Relaxed structures: Cmcm NbB(111) on R3c LiTaO3(11-20)

2 cells of NbB(111) on 1 of LiTaO3(11-20), with [11-2] along [1-10-1]; the film is strained by +3.7% and −4.9% in the plane and +0.1% along its normal. The learned potential PET-MAD placed the film on the substrate, for up to three pairs of terminations. DFT then relaxed up to 6 Å on each side of the interface, with the rest of the substrate held and the rest of the film rigid, and the same atoms of each slab alone.

The interface (24 B, 16 Li, 24 Nb, 48 O and 16 Ta atoms), relaxed in r2SCAN+rVV10:
128
Lattice="5.4536 0 0 0.6605 7.4462 0 0 0 46.08" pbc="T T F"
O 1.459 1.001 6.644
O 3.684 5.318 6.751
O 5.577 3.393 6.877
Li 2.628 3.689 7.35
Li 3.29 7.171 7.334
Ta 5.497 1.573 7.558
Ta 5.247 5.171 7.662
O 5.441 7.133 7.704
O 3.503 2.045 8.412
O 1.659 4.832 8.587
O 0.751 1.888 9.245
O 4.472 4.71 9.293
O 2.903 7.151 9.455
Ta 2.657 1.63 10.036
Ta 2.766 5.359 10.116
Li 0.433 3.647 10.201
Li 0.175 0.107 10.269
O 2.503 3.407 10.752
O 4.098 1.019 11.094
O 1.067 5.752 11.057
O 1.323 1.058 11.676
O 3.78 5.685 11.772
O 5.239 3.431 12.036
Li 2.76 0.021 12.689
Ta 5.257 1.629 12.689
Li 3.09 3.744 12.689
Ta 5.587 5.352 12.689
O 5.569 7.154 13.343
O 3.444 1.983 13.598
O 1.66 4.754 13.684
O 0.717 1.983 14.337
O 4.387 4.754 14.251
O 2.842 7.154 14.592
Li 0.033 0.021 15.246
Ta 2.53 1.629 15.246
Li 0.363 3.744 15.246
Ta 2.86 5.352 15.246
O 2.512 3.431 15.899
O 4.056 1.031 16.24
O 1.047 5.706 16.154
O 1.33 1.031 16.808
O 3.774 5.706 16.893
O 5.239 3.431 17.148
Li 2.76 0.021 17.802
Ta 5.257 1.629 17.802
Li 3.09 3.744 17.802
Ta 5.587 5.352 17.802
O 5.569 7.154 18.455
O 3.444 1.983 18.711
O 1.66 4.754 18.796
O 0.717 1.983 19.45
O 4.387 4.754 19.364
O 2.842 7.154 19.705
Li 0.033 0.021 20.358
Ta 2.53 1.629 20.358
Li 0.363 3.744 20.358
Ta 2.86 5.352 20.358
O 2.512 3.431 21.012
O 1.04 5.721 21.247
O 4.071 1.063 21.346
O 1.337 1.039 21.95
O 3.748 5.675 22.009
O 5.233 3.435 22.294
Ta 5.241 1.62 22.908
Ta 5.628 5.343 22.905
Li 3.329 7.301 22.944
Li 3.071 3.855 22.989
O 5.527 7.176 23.511
O 3.438 2.054 23.843
O 1.623 4.771 23.913
O 0.717 1.982 24.601
O 4.415 4.873 24.564
O 2.712 7.092 24.924
Li 0.479 3.873 25.138
Li 0.703 7.122 25.305
Ta 2.503 1.486 25.384
Ta 3.146 5.348 25.925
O 4.09 0.729 26.129
O 2.656 3.376 26.257
O 1.235 5.499 26.475
B 1.6 1.394 27.804
B 4.595 5.189 27.766
Nb 3.439 0.009 27.914
Nb 1.065 3.757 27.878
Nb 3.665 3.07 28.235
Nb 1.287 6.661 28.303
B 5.502 1.634 28.529
B 3.091 5.35 28.603
B 5.455 2.895 29.888
B 3.022 6.601 29.943
Nb 1.814 1.455 30.11
Nb 4.847 5.185 30.081
Nb 4.441 0.736 30.505
Nb 2.021 4.431 30.511
B 3.844 3.029 30.712
B 1.44 6.755 30.735
B 0.768 0.594 32.113
B 3.824 4.311 32.1
Nb 5.636 2.903 32.291
Nb 3.241 6.62 32.298
Nb 2.813 2.159 32.751
Nb 5.87 5.883 32.751
B 4.63 0.74 32.941
B 2.233 4.463 32.941
B 4.611 2.035 34.311
B 2.214 5.758 34.311
Nb 0.978 0.621 34.505
Nb 4.035 4.344 34.505
Nb 1.19 3.594 34.952
Nb 4.247 7.317 34.952
B 3.014 2.184 35.146
B 0.618 5.908 35.146
B 2.98 3.471 36.524
B 6.037 7.194 36.524
Nb 4.799 2.063 36.733
Nb 2.403 5.786 36.733
Nb 1.958 1.311 37.144
Nb 5.015 5.034 37.144
B 1.378 3.626 37.361
B 4.435 7.349 37.361
B 3.746 1.192 38.861
Nb 3.175 3.531 38.854
B 1.349 4.915 38.861
Nb 0.778 7.255 38.854
Nb 0.372 2.815 39.357
Nb 3.429 6.538 39.357
B 2.114 1.354 39.467
B 5.171 5.078 39.467

The slab of R3c LiTaO3(11-20) alone (16 Li, 48 O and 16 Ta atoms), relaxed in r2SCAN+rVV10:
80
Lattice="5.4536 0 0 0.6605 7.4462 0 0 0 33.6" pbc="T T F"
O 1.459 1.001 6.917
O 3.684 5.318 7.024
O 5.577 3.393 7.151
Li 2.628 3.689 7.623
Li 3.29 7.171 7.607
Ta 5.497 1.573 7.831
Ta 5.247 5.171 7.935
O 5.441 7.133 7.978
O 3.503 2.045 8.685
O 1.659 4.832 8.861
O 0.751 1.888 9.518
O 4.472 4.71 9.566
O 2.903 7.151 9.728
Ta 2.657 1.63 10.309
Ta 2.766 5.359 10.39
Li 0.175 0.107 10.542
Li 0.433 3.647 10.474
O 2.503 3.407 11.025
O 1.067 5.752 11.331
O 4.098 1.019 11.368
O 1.323 1.058 11.949
O 3.78 5.685 12.046
O 5.239 3.431 12.309
Li 2.76 0.021 12.962
Ta 5.257 1.629 12.962
Li 3.09 3.744 12.962
Ta 5.587 5.352 12.962
O 5.569 7.154 13.616
O 3.444 1.983 13.871
O 1.66 4.754 13.957
O 4.387 4.754 14.524
O 0.717 1.983 14.61
O 2.842 7.154 14.865
Li 0.033 0.021 15.519
Ta 2.53 1.629 15.519
Li 0.363 3.744 15.519
Ta 2.86 5.352 15.519
O 2.512 3.431 16.172
O 1.047 5.706 16.427
O 4.056 1.031 16.513
O 1.33 1.031 17.081
O 3.774 5.706 17.166
O 5.239 3.431 17.422
Li 2.76 0.021 18.075
Ta 5.257 1.629 18.075
Li 3.09 3.744 18.075
Ta 5.587 5.352 18.075
O 5.569 7.154 18.729
O 3.444 1.983 18.984
O 1.66 4.754 19.069
O 4.387 4.754 19.637
O 0.717 1.983 19.723
O 2.842 7.154 19.978
Li 0.033 0.021 20.631
Ta 2.53 1.629 20.631
Li 0.363 3.744 20.631
Ta 2.86 5.352 20.631
O 2.512 3.431 21.285
O 1.051 5.683 21.547
O 4.053 1.063 21.648
O 1.375 1.016 22.227
O 3.796 5.756 22.26
O 5.232 3.407 22.576
Li 2.909 0.118 23.046
Li 3.149 3.645 23.131
Ta 5.493 5.358 23.203
Ta 5.388 1.629 23.291
O 5.631 7.151 23.866
O 1.744 4.727 24.029
O 3.485 1.89 24.09
O 4.376 4.833 24.735
O 0.79 2.045 24.909
Ta 2.514 5.172 25.667
O 2.715 7.132 25.651
Ta 2.775 1.573 25.778
Li 5.349 3.697 25.995
Li 6.002 7.155 26.018
O 2.851 3.394 26.449
O 0.945 5.302 26.571
O 4.193 1.01 26.689

The strained slab of Cmcm NbB(111) alone (24 B and 24 Nb atoms), relaxed in r2SCAN+rVV10:
48
Lattice="5.4536 0 0 0.6605 7.4462 0 0 0 25.6" pbc="T T F"
B 1.612 1.445 6.952
B 4.668 5.167 6.952
Nb 3.352 0.001 7.062
Nb 0.956 3.724 7.062
B 5.43 1.607 7.562
Nb 3.599 2.99 7.554
B 3.033 5.329 7.561
Nb 1.202 6.714 7.554
B 5.409 2.896 9.062
B 3.013 6.619 9.062
Nb 1.77 1.474 9.27
Nb 4.827 5.197 9.27
Nb 4.391 0.738 9.689
Nb 1.995 4.461 9.689
B 3.814 3.048 9.901
B 1.417 6.771 9.901
B 0.73 0.613 11.277
B 3.787 4.336 11.277
Nb 5.611 2.928 11.467
Nb 3.215 6.651 11.467
Nb 2.782 2.184 11.924
Nb 5.839 5.907 11.924
B 4.599 0.764 12.114
B 2.202 4.487 12.114
B 4.58 2.059 13.484
B 2.183 5.782 13.484
Nb 0.947 0.645 13.678
Nb 4.004 4.368 13.678
Nb 1.159 3.619 14.125
Nb 4.216 7.342 14.125
B 2.983 2.209 14.318
B 0.587 5.932 14.318
B 2.949 3.495 15.696
B 6.006 7.218 15.696
Nb 4.768 2.088 15.906
Nb 2.372 5.811 15.906
Nb 1.927 1.335 16.316
Nb 4.984 5.058 16.316
B 1.347 3.65 16.534
B 4.404 7.374 16.534
B 3.715 1.216 18.034
Nb 3.144 3.556 18.027
B 1.318 4.939 18.034
Nb 0.747 7.279 18.027
Nb 0.341 2.839 18.53
Nb 3.398 6.562 18.53
B 2.083 1.379 18.64
B 5.14 5.102 18.64

The interface (24 B, 16 Li, 24 Nb, 48 O and 16 Ta atoms), relaxed in r2SCAN+rVV10:
128
Lattice="5.4536 0 0 0.6605 7.4462 0 0 0 48" pbc="T T F"
O 1.728 5.272 7.434
O 1.399 1.202 7.926
O 5.033 3.453 8.148
Ta 5.878 5.208 8.605
O 5.327 7.134 8.741
Li 2.701 0.148 8.844
Ta 5.378 1.623 8.812
Li 3.122 3.708 8.883
O 3.399 1.908 9.734
O 1.566 4.666 9.977
O 4.299 4.86 10.29
O 0.656 1.926 10.502
O 2.744 7.153 10.739
Ta 2.565 1.626 11.396
Li 5.759 3.82 11.359
Ta 2.895 5.355 11.402
Li 0.15 0.046 11.579
O 2.548 3.41 12.049
O 1.032 5.703 12.34
O 4.054 0.999 12.397
O 1.311 1.03 12.963
O 3.772 5.703 13.053
O 5.239 3.431 13.319
Li 2.76 0.021 13.973
Ta 5.257 1.629 13.973
Li 3.09 3.744 13.973
Ta 5.587 5.352 13.973
O 5.569 7.154 14.626
O 3.444 1.983 14.881
O 1.66 4.754 14.967
O 4.387 4.754 15.535
O 0.717 1.983 15.62
O 2.842 7.154 15.876
Li 0.033 0.021 16.529
Ta 2.53 1.629 16.529
Li 0.363 3.744 16.529
Ta 2.86 5.352 16.529
O 2.512 3.431 17.182
O 1.047 5.706 17.438
O 4.056 1.031 17.523
O 1.33 1.031 18.091
O 3.774 5.706 18.177
O 5.239 3.431 18.432
Li 2.76 0.021 19.085
Ta 5.257 1.629 19.085
Li 3.09 3.744 19.085
Ta 5.587 5.352 19.085
O 5.569 7.154 19.739
O 3.444 1.983 19.994
O 1.66 4.754 20.08
O 4.387 4.754 20.647
O 0.717 1.983 20.733
O 2.842 7.154 20.988
Li 0.033 0.021 21.642
Ta 2.53 1.629 21.642
Li 0.363 3.744 21.642
Ta 2.86 5.352 21.642
O 2.512 3.431 22.295
O 4.072 1.018 22.595
O 1.087 5.708 22.606
O 1.315 1.021 23.198
O 3.802 5.688 23.271
O 5.34 3.439 23.551
Ta 5.196 1.645 24.129
Li 3.37 7.378 24.163
Li 3.029 3.85 24.317
Ta 5.621 5.369 24.258
O 5.499 7.18 24.832
O 3.392 2.005 25.037
O 1.583 4.89 25.461
O 4.329 4.664 25.663
O 0.647 1.938 25.84
O 2.823 7.099 26.095
Li 5.746 3.716 26.466
Li 5.316 0.111 26.626
Ta 2.413 1.496 26.652
Ta 3.108 5.331 27.016
O 2.525 3.431 27.362
O 4.095 1.294 27.576
O 5.127 6.08 27.713
B 4.891 5.007 28.736
B 1.607 1.206 28.911
Nb 1.222 3.49 29.102
Nb 4.152 7.359 29.084
Nb 3.864 2.847 29.224
B 3.243 5.175 29.549
Nb 1.38 6.518 29.469
B 0.157 1.427 29.761
B 5.548 2.712 31.043
B 3.15 6.417 31.036
Nb 4.971 5.009 31.172
Nb 1.923 1.288 31.257
Nb 4.538 0.545 31.638
Nb 2.167 4.256 31.607
B 3.962 2.864 31.824
B 1.562 6.563 31.845
B 0.884 0.413 33.229
B 3.946 4.142 33.22
Nb 0.305 2.73 33.415
Nb 3.363 6.444 33.409
Nb 2.932 1.983 33.865
Nb 0.535 5.706 33.865
B 4.749 0.563 34.056
B 2.352 4.286 34.056
B 4.729 1.858 35.426
B 2.333 5.581 35.426
Nb 1.097 0.444 35.62
Nb 4.154 4.167 35.62
Nb 1.309 3.417 36.067
Nb 4.366 7.141 36.067
B 3.133 2.008 36.26
B 0.737 5.731 36.26
B 3.098 3.294 37.638
B 0.702 7.017 37.638
Nb 4.918 1.886 37.848
Nb 2.521 5.609 37.848
Nb 2.077 1.134 38.258
Nb 5.134 4.857 38.258
B 1.497 3.449 38.476
B 4.554 7.172 38.476
B 3.864 1.015 39.976
Nb 3.294 3.355 39.969
B 1.468 4.738 39.976
Nb 0.897 7.078 39.969
Nb 0.491 2.638 40.472
Nb 3.548 6.361 40.472
B 2.233 1.178 40.582
B 5.29 4.901 40.582

The slab of R3c LiTaO3(11-20) alone (16 Li, 48 O and 16 Ta atoms), relaxed in r2SCAN+rVV10:
80
Lattice="5.4536 0 0 0.6605 7.4462 0 0 0 34.56" pbc="T T F"
O 1.728 5.272 6.902
O 1.399 1.202 7.394
O 5.033 3.453 7.616
Ta 5.878 5.208 8.073
O 5.327 7.134 8.209
Li 2.701 0.148 8.312
Ta 5.378 1.623 8.28
Li 3.122 3.708 8.351
O 3.399 1.908 9.202
O 1.566 4.666 9.445
O 4.299 4.86 9.758
O 0.656 1.926 9.97
O 2.744 7.153 10.207
Li 5.759 3.82 10.827
Ta 2.565 1.626 10.864
Ta 2.895 5.355 10.87
Li 0.15 0.046 11.047
O 2.548 3.41 11.517
O 1.032 5.703 11.808
O 4.054 0.999 11.865
O 1.311 1.03 12.431
O 3.772 5.703 12.521
O 5.239 3.431 12.787
Li 2.76 0.021 13.441
Ta 5.257 1.629 13.441
Li 3.09 3.744 13.441
Ta 5.587 5.352 13.441
O 5.569 7.154 14.094
O 3.444 1.983 14.349
O 1.66 4.754 14.435
O 4.387 4.754 15.003
O 0.717 1.983 15.088
O 2.842 7.154 15.344
Li 0.033 0.021 15.997
Ta 2.53 1.629 15.997
Li 0.363 3.744 15.997
Ta 2.86 5.352 15.997
O 2.512 3.431 16.65
O 1.047 5.706 16.905
O 4.056 1.031 16.991
O 1.33 1.031 17.559
O 3.774 5.706 17.645
O 5.239 3.431 17.9
Li 2.76 0.021 18.553
Ta 5.257 1.629 18.553
Li 3.09 3.744 18.553
Ta 5.587 5.352 18.553
O 5.569 7.154 19.207
O 3.444 1.983 19.462
O 1.66 4.754 19.548
O 4.387 4.754 20.115
O 0.717 1.983 20.201
O 2.842 7.154 20.456
Li 0.033 0.021 21.11
Ta 2.53 1.629 21.11
Li 0.363 3.744 21.11
Ta 2.86 5.352 21.11
O 2.512 3.431 21.763
O 1.047 5.704 22.031
O 4.041 1.036 22.121
O 1.33 1.003 22.691
O 3.762 5.711 22.735
O 5.284 3.411 23.036
Li 2.869 0.044 23.509
Ta 5.29 1.626 23.694
Li 3.023 3.822 23.725
Ta 5.621 5.357 23.686
O 5.469 7.156 24.347
O 3.383 1.931 24.589
O 1.577 4.878 24.8
O 4.282 4.666 25.09
O 0.672 1.908 25.359
Li 0.383 3.721 26.238
Li 5.418 0.151 26.26
Ta 2.646 1.624 26.277
O 2.602 7.131 26.35
Ta 3.152 5.205 26.473
O 2.3 3.46 26.933
O 4.122 1.219 27.163
O 4.488 5.265 27.608
